Relaxed structures from a DFT study of the gas-phase silylation Ru(Me-amd)2(CO)2 + SiH4 → Ru(Me-amd)(SiH3)(CO)2 + HMe-amd; HMe-amd: N,N'-dimethylacetamidine, Me-amd: N,N'-dimethylacetamidinate

They can include metastable forms and fragments. Learned potentials proposed many of the starting structures.

The products' complex (10 C, 22 H, 4 N, 2 O, 1 Ru and 1 Si atoms, singlet), relaxed in ωB97X-D3(BJ):
40
pbc="F F F"
Ru 1.203 0.697 -0.583
C 0.473 1.449 2.321
H 0.349 2.377 1.748
H -0.314 1.431 3.091
H 1.457 1.488 2.819
N 0.385 0.325 1.396
C -0.008 -0.833 1.826
C -0.18 -1.185 3.282
H 0.338 -0.477 3.937
H 0.231 -2.186 3.471
H -1.248 -1.206 3.551
N -0.294 -1.794 0.926
C -0.448 -3.206 1.198
H -1.263 -3.408 1.912
H -0.697 -3.708 0.254
H 0.483 -3.658 1.58
C -0.796 -1.184 -2.482
H -1.848 -1.522 -2.494
H -0.534 -0.861 -3.509
H -0.167 -2.059 -2.256
N -0.554 -0.158 -1.491
C -1.237 0.998 -1.501
C -2.557 1.155 -2.21
H -3.053 2.097 -1.946
H -2.399 1.141 -3.301
H -3.228 0.318 -1.964
N -0.597 1.948 -0.868
C -1.112 3.285 -0.682
H -2.044 3.304 -0.087
H -0.365 3.883 -0.139
H -1.308 3.804 -1.639
C 2.638 1.59 0.193
O 3.545 2.127 0.654
C 1.922 0.921 -2.28
O 2.358 1.023 -3.337
Si 2.556 -1.226 -0.384
H 3.944 -1.144 -0.939
H 1.957 -2.42 -1.072
H -0.335 -1.453 -0.03
H 2.746 -1.673 1.036
